Relaxed structures from a DFT study of the reaction SiCl4(g) → SiCl3* + Cl* (dissociative adsorption) at two neighbouring atoms of a step's edge (bare Si and bare Si) on otherwise H-covered Si(001)-2×1 with unrebonded SB steps

They can include metastable forms and reference structures, such as a clean host or a free molecule. Learned potentials proposed many of the starting structures, and made any amorphous part.

A slab (Cl4H98Si205, net moment 2 μB), relaxed in r2SCAN+rVV10 with the first 128 atoms held:
307
Lattice="15.3748 0 0 0 30.7495 0 0 0 27.5" pbc="T T F"
H 1.922 0.789 6
H 5.766 0.789 6
H 9.609 0.789 6
H 13.453 0.789 6
H 1.922 3.055 6
H 5.766 3.055 6
H 9.609 3.055 6
H 13.453 3.055 6
H 1.922 4.633 6
H 5.766 4.633 6
H 9.609 4.633 6
H 13.453 4.633 6
H 1.922 6.899 6
H 5.766 6.899 6
H 9.609 6.899 6
H 13.453 6.899 6
H 1.922 8.476 6
H 5.766 8.476 6
H 9.609 8.476 6
H 13.453 8.476 6
H 1.922 10.742 6
H 5.766 10.742 6
H 9.609 10.742 6
H 13.453 10.742 6
H 1.922 12.32 6
H 5.766 12.32 6
H 9.609 12.32 6
H 13.453 12.32 6
H 1.922 14.586 6
H 5.766 14.586 6
H 9.609 14.586 6
H 13.453 14.586 6
H 1.922 16.164 6
H 5.766 16.164 6
H 9.609 16.164 6
H 13.453 16.164 6
H 1.922 18.43 6
H 5.766 18.43 6
H 9.609 18.43 6
H 13.453 18.43 6
H 1.922 20.007 6
H 5.766 20.007 6
H 9.609 20.007 6
H 13.453 20.007 6
H 1.922 22.273 6
H 5.766 22.273 6
H 9.609 22.273 6
H 13.453 22.273 6
H 1.922 23.851 6
H 5.766 23.851 6
H 9.609 23.851 6
H 13.453 23.851 6
H 1.922 26.117 6
H 5.766 26.117 6
H 9.609 26.117 6
H 13.453 26.117 6
H 1.922 27.695 6
H 5.766 27.695 6
H 9.609 27.695 6
H 13.453 27.695 6
H 1.922 29.961 6
H 5.766 29.961 6
H 9.609 29.961 6
H 13.453 29.961 6
Si 1.922 1.922 6.968
Si 5.766 1.922 6.968
Si 9.609 1.922 6.968
Si 13.453 1.922 6.968
Si 1.922 5.766 6.968
Si 5.766 5.766 6.968
Si 9.609 5.766 6.968
Si 13.453 5.766 6.968
Si 1.922 9.609 6.968
Si 5.766 9.609 6.968
Si 9.609 9.609 6.968
Si 13.453 9.609 6.968
Si 1.922 13.453 6.968
Si 5.766 13.453 6.968
Si 9.609 13.453 6.968
Si 13.453 13.453 6.968
Si 1.922 17.297 6.968
Si 5.766 17.297 6.968
Si 9.609 17.297 6.968
Si 13.453 17.297 6.968
Si 1.922 21.14 6.968
Si 5.766 21.14 6.968
Si 9.609 21.14 6.968
Si 13.453 21.14 6.968
Si 1.922 24.984 6.968
Si 5.766 24.984 6.968
Si 9.609 24.984 6.968
Si 13.453 24.984 6.968
Si 1.922 28.828 6.968
Si 5.766 28.828 6.968
Si 9.609 28.828 6.968
Si 13.453 28.828 6.968
Si 0 1.922 8.327
Si 3.844 1.922 8.327
Si 7.687 1.922 8.327
Si 11.531 1.922 8.327
Si 0 5.766 8.327
Si 3.844 5.766 8.327
Si 7.687 5.766 8.327
Si 11.531 5.766 8.327
Si 0 9.609 8.327
Si 3.844 9.609 8.327
Si 7.687 9.609 8.327
Si 11.531 9.609 8.327
Si 0 13.453 8.327
Si 3.844 13.453 8.327
Si 7.687 13.453 8.327
Si 11.531 13.453 8.327
Si 0 17.297 8.327
Si 3.844 17.297 8.327
Si 7.687 17.297 8.327
Si 11.531 17.297 8.327
Si 0 21.14 8.327
Si 3.844 21.14 8.327
Si 7.687 21.14 8.327
Si 11.531 21.14 8.327
Si 0 24.984 8.327
Si 3.844 24.984 8.327
Si 7.687 24.984 8.327
Si 11.531 24.984 8.327
Si 0 28.828 8.327
Si 3.844 28.828 8.327
Si 7.687 28.828 8.327
Si 11.531 28.828 8.327
Si 0 0.002 9.624
Si 3.844 0.002 9.624
Si 7.687 0.002 9.624
Si 11.531 0.002 9.624
Si 0.001 7.686 9.625
Si 3.844 7.686 9.625
Si 7.688 7.686 9.625
Si 11.531 7.686 9.625
Si 0.001 3.844 9.746
Si 3.843 3.844 9.746
Si 7.688 3.844 9.746
Si 11.53 3.844 9.746
Si 3.861 11.514 9.714
Si 7.672 11.513 9.714
Si 11.548 11.513 9.713
Si 15.358 11.514 9.715
Si 3.861 15.373 9.683
Si 7.664 15.372 9.685
Si 11.555 15.371 9.685
Si 15.356 15.374 9.683
Si 3.878 19.218 9.683
Si 7.654 19.217 9.685
Si 11.564 19.217 9.685
Si 15.34 19.217 9.684
Si 3.864 23.065 9.687
Si 7.667 23.065 9.686
Si 11.551 23.065 9.686
Si 15.355 23.065 9.686
Si 3.861 26.923 9.714
Si 7.67 26.923 9.714
Si 11.548 26.923 9.714
Si 15.358 26.923 9.714
Si 1.922 0.021 10.932
Si 5.766 0.006 10.932
Si 9.609 0.02 10.932
Si 13.453 0.006 10.932
Si 1.923 7.667 10.933
Si 5.766 7.681 10.934
Si 9.61 7.667 10.934
Si 13.453 7.68 10.933
Si 9.611 11.439 11.05
Si 1.921 15.33 10.992
Si 9.61 15.326 10.985
Si 1.922 19.218 10.954
Si 9.609 19.21 10.96
Si 1.922 23.109 10.995
Si 9.609 23.107 10.994
Si 1.922 11.444 11.053
Si 5.766 11.514 11.138
Si 13.453 11.514 11.139
Si 5.761 15.386 11.097
Si 13.456 15.384 11.1
Si 5.766 19.215 11.128
Si 13.451 19.214 11.128
Si 13.453 23.05 11.1
Si 5.765 23.05 11.1
Si 5.765 26.918 11.14
Si 13.453 26.918 11.14
Si 1.922 26.993 11.052
Si 9.609 26.993 11.052
Si 1.922 3.844 11.154
Si 5.766 3.844 11.152
Si 9.61 3.844 11.155
Si 13.453 3.844 11.152
Si 1.92 13.386 12.331
Si 9.611 13.375 12.331
Si 1.922 17.286 12.269
Si 9.608 17.273 12.277
Si 1.922 21.149 12.268
Si 9.609 21.147 12.268
Si 1.922 25.054 12.334
Si 9.609 25.053 12.333
Si 1.922 1.831 12.416
Si 5.766 1.825 12.411
Si 9.609 1.831 12.416
Si 13.453 1.825 12.411
Si 1.923 5.857 12.417
Si 5.766 5.862 12.413
Si 9.61 5.857 12.418
Si 13.452 5.862 12.413
Si 1.923 9.488 12.401
Si 5.765 9.503 12.409
Si 9.611 9.489 12.4
Si 13.453 9.501 12.407
Si 1.922 28.949 12.399
Si 5.766 28.934 12.407
Si 9.609 28.948 12.399
Si 13.453 28.934 12.407
Si 5.759 13.474 12.492
Si 13.459 13.474 12.498
Si 5.767 17.289 12.527
Si 13.45 17.288 12.529
Si 5.766 21.141 12.522
Si 13.452 21.141 12.522
Si 5.766 24.955 12.496
Si 13.453 24.955 12.496
Si -0.001 1.21 13.629
Si 3.845 1.21 13.629
Si 7.687 1.21 13.629
Si 11.532 1.209 13.629
Si 0 6.477 13.629
Si 3.845 6.478 13.631
Si 7.687 6.479 13.629
Si 11.532 6.481 13.631
Si 0.001 8.889 13.624
Si 3.844 8.89 13.627
Si 7.689 8.89 13.62
Si 11.532 8.894 13.627
Si 0.001 29.548 13.624
Si 3.843 29.548 13.624
Si 7.688 29.548 13.624
Si 11.531 29.547 13.623
Si 7.758 13.533 13.716
Si 11.459 13.531 13.731
Si 0.074 13.478 13.773
Si 3.768 13.478 13.767
Si 0.111 17.295 13.763
Si 3.733 17.294 13.763
Si 7.798 17.294 13.772
Si 11.418 17.294 13.772
Si 0.111 21.138 13.762
Si 3.733 21.137 13.761
Si 7.798 21.141 13.761
Si 11.419 21.142 13.761
Si 0.071 24.956 13.769
Si 3.773 24.956 13.768
Si 7.759 24.958 13.768
Si 11.46 24.958 13.768
H 0.097 12.259 14.642
H 3.735 12.255 14.63
H 0.087 26.173 14.64
H 3.756 26.172 14.641
H 7.776 26.177 14.637
H 11.443 26.177 14.636
H 3.847 1.738 15.025
H 7.684 1.738 15.025
H 11.534 1.737 15.025
H 15.371 1.738 15.025
H 3.847 5.949 15.027
H 15.372 5.949 15.026
H 7.684 5.954 15.028
H 11.535 5.952 15.028
H 0.007 9.419 15.019
H 3.838 9.422 15.022
H 7.695 9.411 15.018
H 11.528 9.427 15.022
Si 0.718 15.386 15
Si 3.129 15.384 15
Si 8.401 15.375 15.008
Si 10.806 15.379 15.013
Si 0.718 19.217 14.98
Si 3.125 19.216 14.98
Si 8.405 19.222 14.982
Si 10.812 19.223 14.982
Si 0.716 23.048 14.996
Si 3.128 23.048 14.996
Si 8.404 23.052 14.996
Si 10.814 23.052 14.996
H 0.008 29.018 15.019
H 3.836 29.018 15.019
H 7.695 29.018 15.019
H 11.523 29.018 15.019
H 0.181 15.404 16.392
H 3.669 15.399 16.391
H 7.85 15.377 16.396
H 11.35 15.392 16.403
H 0.182 19.218 16.373
H 3.662 19.218 16.373
H 7.869 19.225 16.375
H 11.348 19.226 16.375
H 0.18 23.03 16.389
H 3.664 23.03 16.389
H 7.867 23.033 16.389
H 11.351 23.032 16.389
Cl 9.468 11.733 16.459
Cl 6.148 11.804 16.564
Si 7.835 11.423 17.62
Cl 7.813 9.501 18.244
Cl 7.912 12.662 19.215

A slab (Cl4H98Si205, net moment 2 μB), relaxed in r2SCAN+rVV10 with the first 128 atoms held:
307
Lattice="15.3748 0 0 0 30.7495 0 0 0 27.5" pbc="T T F"
H 1.922 0.789 6
H 5.766 0.789 6
H 9.609 0.789 6
H 13.453 0.789 6
H 1.922 3.055 6
H 5.766 3.055 6
H 9.609 3.055 6
H 13.453 3.055 6
H 1.922 4.633 6
H 5.766 4.633 6
H 9.609 4.633 6
H 13.453 4.633 6
H 1.922 6.899 6
H 5.766 6.899 6
H 9.609 6.899 6
H 13.453 6.899 6
H 1.922 8.476 6
H 5.766 8.476 6
H 9.609 8.476 6
H 13.453 8.476 6
H 1.922 10.742 6
H 5.766 10.742 6
H 9.609 10.742 6
H 13.453 10.742 6
H 1.922 12.32 6
H 5.766 12.32 6
H 9.609 12.32 6
H 13.453 12.32 6
H 1.922 14.586 6
H 5.766 14.586 6
H 9.609 14.586 6
H 13.453 14.586 6
H 1.922 16.164 6
H 5.766 16.164 6
H 9.609 16.164 6
H 13.453 16.164 6
H 1.922 18.43 6
H 5.766 18.43 6
H 9.609 18.43 6
H 13.453 18.43 6
H 1.922 20.007 6
H 5.766 20.007 6
H 9.609 20.007 6
H 13.453 20.007 6
H 1.922 22.273 6
H 5.766 22.273 6
H 9.609 22.273 6
H 13.453 22.273 6
H 1.922 23.851 6
H 5.766 23.851 6
H 9.609 23.851 6
H 13.453 23.851 6
H 1.922 26.117 6
H 5.766 26.117 6
H 9.609 26.117 6
H 13.453 26.117 6
H 1.922 27.695 6
H 5.766 27.695 6
H 9.609 27.695 6
H 13.453 27.695 6
H 1.922 29.961 6
H 5.766 29.961 6
H 9.609 29.961 6
H 13.453 29.961 6
Si 1.922 1.922 6.968
Si 5.766 1.922 6.968
Si 9.609 1.922 6.968
Si 13.453 1.922 6.968
Si 1.922 5.766 6.968
Si 5.766 5.766 6.968
Si 9.609 5.766 6.968
Si 13.453 5.766 6.968
Si 1.922 9.609 6.968
Si 5.766 9.609 6.968
Si 9.609 9.609 6.968
Si 13.453 9.609 6.968
Si 1.922 13.453 6.968
Si 5.766 13.453 6.968
Si 9.609 13.453 6.968
Si 13.453 13.453 6.968
Si 1.922 17.297 6.968
Si 5.766 17.297 6.968
Si 9.609 17.297 6.968
Si 13.453 17.297 6.968
Si 1.922 21.14 6.968
Si 5.766 21.14 6.968
Si 9.609 21.14 6.968
Si 13.453 21.14 6.968
Si 1.922 24.984 6.968
Si 5.766 24.984 6.968
Si 9.609 24.984 6.968
Si 13.453 24.984 6.968
Si 1.922 28.828 6.968
Si 5.766 28.828 6.968
Si 9.609 28.828 6.968
Si 13.453 28.828 6.968
Si 0 1.922 8.327
Si 3.844 1.922 8.327
Si 7.687 1.922 8.327
Si 11.531 1.922 8.327
Si 0 5.766 8.327
Si 3.844 5.766 8.327
Si 7.687 5.766 8.327
Si 11.531 5.766 8.327
Si 0 9.609 8.327
Si 3.844 9.609 8.327
Si 7.687 9.609 8.327
Si 11.531 9.609 8.327
Si 0 13.453 8.327
Si 3.844 13.453 8.327
Si 7.687 13.453 8.327
Si 11.531 13.453 8.327
Si 0 17.297 8.327
Si 3.844 17.297 8.327
Si 7.687 17.297 8.327
Si 11.531 17.297 8.327
Si 0 21.14 8.327
Si 3.844 21.14 8.327
Si 7.687 21.14 8.327
Si 11.531 21.14 8.327
Si 0 24.984 8.327
Si 3.844 24.984 8.327
Si 7.687 24.984 8.327
Si 11.531 24.984 8.327
Si 0 28.828 8.327
Si 3.844 28.828 8.327
Si 7.687 28.828 8.327
Si 11.531 28.828 8.327
Si 0 0.002 9.624
Si 3.844 0.002 9.624
Si 7.687 0.002 9.624
Si 11.531 0.002 9.624
Si 0.001 7.686 9.625
Si 3.844 7.686 9.625
Si 7.687 7.686 9.625
Si 11.531 7.686 9.625
Si 0.001 3.844 9.746
Si 3.843 3.844 9.746
Si 7.688 3.844 9.747
Si 11.53 3.844 9.746
Si 3.861 11.514 9.713
Si 7.672 11.513 9.713
Si 11.548 11.514 9.714
Si 15.357 11.514 9.714
Si 3.863 15.372 9.683
Si 7.665 15.371 9.685
Si 11.555 15.37 9.687
Si 15.353 15.374 9.681
Si 3.878 19.217 9.683
Si 7.654 19.217 9.684
Si 11.565 19.216 9.685
Si 15.34 19.217 9.684
Si 3.864 23.065 9.687
Si 7.667 23.065 9.686
Si 11.551 23.065 9.687
Si 15.355 23.065 9.687
Si 3.861 26.923 9.715
Si 7.67 26.923 9.714
Si 11.548 26.923 9.714
Si 15.358 26.923 9.715
Si 1.922 0.021 10.932
Si 5.766 0.007 10.933
Si 9.609 0.021 10.932
Si 13.453 0.006 10.932
Si 1.923 7.669 10.934
Si 5.765 7.682 10.935
Si 9.609 7.666 10.933
Si 13.453 7.68 10.933
Si 9.61 11.44 11.05
Si 1.918 15.335 10.984
Si 9.609 15.326 10.988
Si 1.922 19.217 10.955
Si 9.61 19.211 10.959
Si 1.922 23.108 10.995
Si 9.609 23.107 10.994
Si 1.921 11.445 11.05
Si 5.767 11.514 11.136
Si 13.452 11.515 11.14
Si 5.765 15.385 11.098
Si 13.456 15.383 11.102
Si 5.766 19.214 11.127
Si 13.453 19.213 11.129
Si 5.765 23.05 11.1
Si 13.453 23.049 11.1
Si 5.765 26.918 11.14
Si 13.453 26.918 11.14
Si 1.922 26.993 11.053
Si 9.609 26.993 11.052
Si 1.922 3.845 11.155
Si 5.766 3.846 11.153
Si 9.609 3.845 11.156
Si 13.453 3.845 11.152
Si 1.916 13.393 12.318
Si 9.609 13.373 12.338
Si 1.921 17.285 12.269
Si 9.609 17.274 12.275
Si 1.922 21.149 12.269
Si 9.609 21.147 12.268
Si 1.922 25.054 12.335
Si 9.609 25.053 12.333
Si 1.922 1.832 12.416
Si 5.766 1.826 12.412
Si 9.609 1.831 12.417
Si 13.453 1.825 12.411
Si 1.923 5.859 12.418
Si 5.766 5.865 12.415
Si 9.609 5.858 12.42
Si 13.453 5.863 12.413
Si 1.923 9.491 12.401
Si 5.765 9.504 12.409
Si 9.61 9.488 12.397
Si 13.453 9.501 12.407
Si 1.922 28.95 12.399
Si 5.766 28.935 12.407
Si 9.609 28.949 12.399
Si 13.453 28.934 12.407
Si 5.763 13.472 12.493
Si 13.458 13.472 12.502
Si 5.767 17.289 12.525
Si 13.452 17.287 12.53
Si 5.766 21.14 12.522
Si 13.453 21.14 12.523
Si 5.766 24.955 12.496
Si 13.453 24.954 12.496
Si -0.001 1.21 13.629
Si 3.845 1.21 13.629
Si 7.687 1.21 13.629
Si 11.532 1.21 13.629
Si 0 6.479 13.63
Si 3.844 6.482 13.632
Si 7.687 6.484 13.632
Si 11.532 6.482 13.631
Si 0.001 8.891 13.625
Si 3.843 8.895 13.628
Si 7.689 8.898 13.625
Si 11.53 8.896 13.624
Si 0.001 29.548 13.624
Si 3.843 29.548 13.624
Si 7.688 29.548 13.624
Si 11.531 29.548 13.624
Si 3.765 13.47 13.749
Si 7.759 13.525 13.733
Si 11.458 13.53 13.737
Si 0.078 13.475 13.771
Si 0.113 17.29 13.767
Si 3.733 17.286 13.761
Si 7.798 17.295 13.767
Si 11.418 17.295 13.77
Si 0.111 21.135 13.762
Si 3.733 21.133 13.762
Si 7.798 21.14 13.761
Si 11.42 21.141 13.761
Si 0.071 24.954 13.769
Si 3.773 24.953 13.769
Si 7.759 24.957 13.768
Si 11.46 24.958 13.768
H 3.716 12.224 14.57
H 0.109 12.252 14.634
H 0.087 26.17 14.642
H 3.757 26.168 14.643
H 7.775 26.175 14.638
H 11.444 26.176 14.637
H 3.847 1.738 15.025
H 7.684 1.737 15.026
H 11.535 1.737 15.025
H 15.371 1.738 15.025
H 3.846 5.953 15.028
H 7.684 5.956 15.029
H 11.535 5.954 15.028
H 15.372 5.951 15.026
H 0.008 9.421 15.02
H 3.836 9.428 15.023
H 7.699 9.434 15.019
H 11.522 9.433 15.017
Si 0.724 15.379 15.003
Si 3.135 15.37 14.996
Si 8.401 15.379 15.011
Si 10.807 15.383 15.013
Si 0.72 19.213 14.981
Si 3.127 19.209 14.979
Si 8.406 19.221 14.981
Si 10.812 19.223 14.981
Si 0.717 23.046 14.996
Si 3.128 23.044 14.996
Si 8.404 23.051 14.996
Si 10.814 23.051 14.996
H 0.008 29.018 15.019
H 3.836 29.018 15.019
H 7.695 29.018 15.019
H 11.523 29.018 15.019
H 0.189 15.396 16.397
H 3.682 15.396 16.384
H 7.847 15.399 16.397
H 11.354 15.403 16.401
H 0.185 19.216 16.375
H 3.664 19.211 16.372
H 7.868 19.222 16.374
H 11.348 19.225 16.375
H 0.181 23.028 16.39
H 3.664 23.028 16.389
H 7.867 23.032 16.388
H 11.351 23.031 16.389
Cl 5.941 11.998 16.642
Cl 2.744 12.284 17.481
Si 4.648 12.328 18.167
Cl 5.033 14.137 18.982
Cl 4.884 10.889 19.565

A slab (Cl4H98Si205, net moment 2 μB), relaxed in r2SCAN+rVV10 with the first 128 atoms held:
307
Lattice="15.3748 0 0 0 30.7495 0 0 0 27.5" pbc="T T F"
H 1.922 0.789 6
H 5.766 0.789 6
H 9.609 0.789 6
H 13.453 0.789 6
H 1.922 3.055 6
H 5.766 3.055 6
H 9.609 3.055 6
H 13.453 3.055 6
H 1.922 4.633 6
H 5.766 4.633 6
H 9.609 4.633 6
H 13.453 4.633 6
H 1.922 6.899 6
H 5.766 6.899 6
H 9.609 6.899 6
H 13.453 6.899 6
H 1.922 8.476 6
H 5.766 8.476 6
H 9.609 8.476 6
H 13.453 8.476 6
H 1.922 10.742 6
H 5.766 10.742 6
H 9.609 10.742 6
H 13.453 10.742 6
H 1.922 12.32 6
H 5.766 12.32 6
H 9.609 12.32 6
H 13.453 12.32 6
H 1.922 14.586 6
H 5.766 14.586 6
H 9.609 14.586 6
H 13.453 14.586 6
H 1.922 16.164 6
H 5.766 16.164 6
H 9.609 16.164 6
H 13.453 16.164 6
H 1.922 18.43 6
H 5.766 18.43 6
H 9.609 18.43 6
H 13.453 18.43 6
H 1.922 20.007 6
H 5.766 20.007 6
H 9.609 20.007 6
H 13.453 20.007 6
H 1.922 22.273 6
H 5.766 22.273 6
H 9.609 22.273 6
H 13.453 22.273 6
H 1.922 23.851 6
H 5.766 23.851 6
H 9.609 23.851 6
H 13.453 23.851 6
H 1.922 26.117 6
H 5.766 26.117 6
H 9.609 26.117 6
H 13.453 26.117 6
H 1.922 27.695 6
H 5.766 27.695 6
H 9.609 27.695 6
H 13.453 27.695 6
H 1.922 29.961 6
H 5.766 29.961 6
H 9.609 29.961 6
H 13.453 29.961 6
Si 1.922 1.922 6.968
Si 5.766 1.922 6.968
Si 9.609 1.922 6.968
Si 13.453 1.922 6.968
Si 1.922 5.766 6.968
Si 5.766 5.766 6.968
Si 9.609 5.766 6.968
Si 13.453 5.766 6.968
Si 1.922 9.609 6.968
Si 5.766 9.609 6.968
Si 9.609 9.609 6.968
Si 13.453 9.609 6.968
Si 1.922 13.453 6.968
Si 5.766 13.453 6.968
Si 9.609 13.453 6.968
Si 13.453 13.453 6.968
Si 1.922 17.297 6.968
Si 5.766 17.297 6.968
Si 9.609 17.297 6.968
Si 13.453 17.297 6.968
Si 1.922 21.14 6.968
Si 5.766 21.14 6.968
Si 9.609 21.14 6.968
Si 13.453 21.14 6.968
Si 1.922 24.984 6.968
Si 5.766 24.984 6.968
Si 9.609 24.984 6.968
Si 13.453 24.984 6.968
Si 1.922 28.828 6.968
Si 5.766 28.828 6.968
Si 9.609 28.828 6.968
Si 13.453 28.828 6.968
Si 0 1.922 8.327
Si 3.844 1.922 8.327
Si 7.687 1.922 8.327
Si 11.531 1.922 8.327
Si 0 5.766 8.327
Si 3.844 5.766 8.327
Si 7.687 5.766 8.327
Si 11.531 5.766 8.327
Si 0 9.609 8.327
Si 3.844 9.609 8.327
Si 7.687 9.609 8.327
Si 11.531 9.609 8.327
Si 0 13.453 8.327
Si 3.844 13.453 8.327
Si 7.687 13.453 8.327
Si 11.531 13.453 8.327
Si 0 17.297 8.327
Si 3.844 17.297 8.327
Si 7.687 17.297 8.327
Si 11.531 17.297 8.327
Si 0 21.14 8.327
Si 3.844 21.14 8.327
Si 7.687 21.14 8.327
Si 11.531 21.14 8.327
Si 0 24.984 8.327
Si 3.844 24.984 8.327
Si 7.687 24.984 8.327
Si 11.531 24.984 8.327
Si 0 28.828 8.327
Si 3.844 28.828 8.327
Si 7.687 28.828 8.327
Si 11.531 28.828 8.327
Si 0 0.002 9.624
Si 3.844 0.002 9.624
Si 7.688 0.002 9.624
Si 11.531 0.002 9.624
Si 0.001 7.686 9.625
Si 3.844 7.686 9.625
Si 7.687 7.686 9.625
Si 11.531 7.686 9.625
Si 0.001 3.844 9.746
Si 3.843 3.844 9.746
Si 7.688 3.844 9.747
Si 11.53 3.844 9.746
Si 3.86 11.514 9.713
Si 7.672 11.514 9.713
Si 11.548 11.514 9.714
Si 15.356 11.514 9.713
Si 3.862 15.373 9.683
Si 7.665 15.371 9.685
Si 11.555 15.37 9.687
Si 15.352 15.374 9.681
Si 3.878 19.217 9.683
Si 7.654 19.217 9.684
Si 11.565 19.216 9.685
Si 15.34 19.217 9.684
Si 3.864 23.065 9.687
Si 7.667 23.065 9.687
Si 11.552 23.065 9.687
Si 15.355 23.065 9.687
Si 3.861 26.923 9.715
Si 7.67 26.923 9.715
Si 11.548 26.923 9.715
Si 15.358 26.923 9.715
Si 1.922 0.021 10.932
Si 5.766 0.007 10.933
Si 9.609 0.021 10.932
Si 13.453 0.006 10.932
Si 1.922 7.67 10.934
Si 5.765 7.682 10.934
Si 9.609 7.666 10.933
Si 13.453 7.681 10.933
Si 1.92 11.445 11.049
Si 9.61 11.44 11.05
Si 1.917 15.336 10.983
Si 9.609 15.326 10.988
Si 1.922 19.217 10.955
Si 9.609 19.212 10.958
Si 1.922 23.108 10.996
Si 9.61 23.107 10.994
Si 5.767 11.514 11.136
Si 13.452 11.515 11.14
Si 5.765 15.386 11.097
Si 13.455 15.383 11.102
Si 5.766 19.215 11.127
Si 13.453 19.213 11.129
Si 5.766 23.049 11.1
Si 13.454 23.049 11.101
Si 5.765 26.918 11.141
Si 13.453 26.918 11.141
Si 1.922 26.993 11.053
Si 9.609 26.993 11.052
Si 1.922 3.846 11.155
Si 5.766 3.846 11.153
Si 9.609 3.845 11.156
Si 13.453 3.845 11.153
Si 1.915 13.394 12.315
Si 9.612 13.372 12.34
Si 1.922 17.284 12.27
Si 9.61 17.276 12.274
Si 1.922 21.149 12.269
Si 9.61 21.148 12.268
Si 1.922 25.054 12.335
Si 9.61 25.053 12.334
Si 1.922 1.832 12.416
Si 5.766 1.826 12.412
Si 9.609 1.831 12.417
Si 13.453 1.826 12.411
Si 1.923 5.859 12.418
Si 5.766 5.865 12.415
Si 9.609 5.859 12.42
Si 13.453 5.863 12.414
Si 1.922 9.492 12.401
Si 5.765 9.504 12.409
Si 9.61 9.488 12.397
Si 13.453 9.502 12.407
Si 1.922 28.95 12.399
Si 5.765 28.935 12.407
Si 9.609 28.949 12.399
Si 13.453 28.934 12.408
Si 5.763 13.473 12.491
Si 13.457 13.472 12.502
Si 5.767 17.289 12.525
Si 13.454 17.287 12.529
Si 5.766 21.14 12.522
Si 13.454 21.139 12.523
Si 5.765 24.954 12.496
Si 13.454 24.954 12.496
Si -0.001 1.21 13.629
Si 3.845 1.21 13.629
Si 7.687 1.21 13.629
Si 11.532 1.21 13.629
Si 0 6.479 13.63
Si 3.844 6.482 13.632
Si 7.687 6.484 13.632
Si 11.532 6.483 13.631
Si 0.001 8.891 13.625
Si 3.843 8.895 13.628
Si 7.689 8.899 13.625
Si 11.53 8.896 13.625
Si 0.001 29.548 13.624
Si 3.843 29.548 13.624
Si 7.688 29.548 13.624
Si 11.531 29.548 13.624
Si 3.764 13.469 13.744
Si 7.759 13.528 13.732
Si 11.459 13.523 13.742
Si 0.079 13.475 13.77
Si 0.114 17.288 13.768
Si 3.734 17.284 13.763
Si 7.799 17.295 13.766
Si 11.419 17.295 13.768
Si 0.112 21.134 13.763
Si 3.734 21.132 13.762
Si 7.799 21.139 13.76
Si 11.421 21.141 13.761
Si 0.071 24.953 13.77
Si 3.773 24.952 13.769
Si 7.759 24.956 13.768
Si 11.46 24.958 13.768
H 3.715 12.217 14.555
H 0.109 12.25 14.631
H 0.087 26.169 14.643
H 3.757 26.167 14.644
H 7.775 26.174 14.639
H 11.444 26.176 14.638
H 3.847 1.738 15.025
H 7.684 1.737 15.026
H 11.534 1.738 15.025
H 15.371 1.738 15.025
H 3.846 5.953 15.029
H 7.684 5.957 15.029
H 11.535 5.955 15.028
H 15.372 5.951 15.027
H 0.008 9.422 15.021
H 3.836 9.429 15.023
H 7.697 9.436 15.018
H 11.522 9.433 15.018
Si 0.724 15.377 15.005
Si 3.135 15.366 14.997
Si 8.404 15.381 15.011
Si 10.81 15.382 15.01
Si 0.72 19.212 14.981
Si 3.128 19.208 14.979
Si 8.407 19.221 14.982
Si 10.813 19.221 14.981
Si 0.717 23.045 14.996
Si 3.128 23.043 14.996
Si 8.404 23.05 14.996
Si 10.815 23.051 14.996
H 0.008 29.018 15.019
H 3.836 29.018 15.019
H 7.695 29.018 15.019
H 11.523 29.018 15.019
H 0.189 15.392 16.398
H 3.685 15.389 16.384
H 7.852 15.402 16.398
H 11.357 15.404 16.399
H 0.185 19.215 16.375
H 3.665 19.211 16.373
H 7.869 19.222 16.374
H 11.35 19.222 16.374
H 0.181 23.028 16.39
H 3.664 23.027 16.389
H 7.867 23.03 16.389
H 11.351 23.032 16.389
Cl 5.825 12.146 16.718
Cl 2.57 12.291 17.368
Si 4.427 12.303 18.176
Cl 4.712 14.032 19.183
Cl 4.608 10.738 19.442
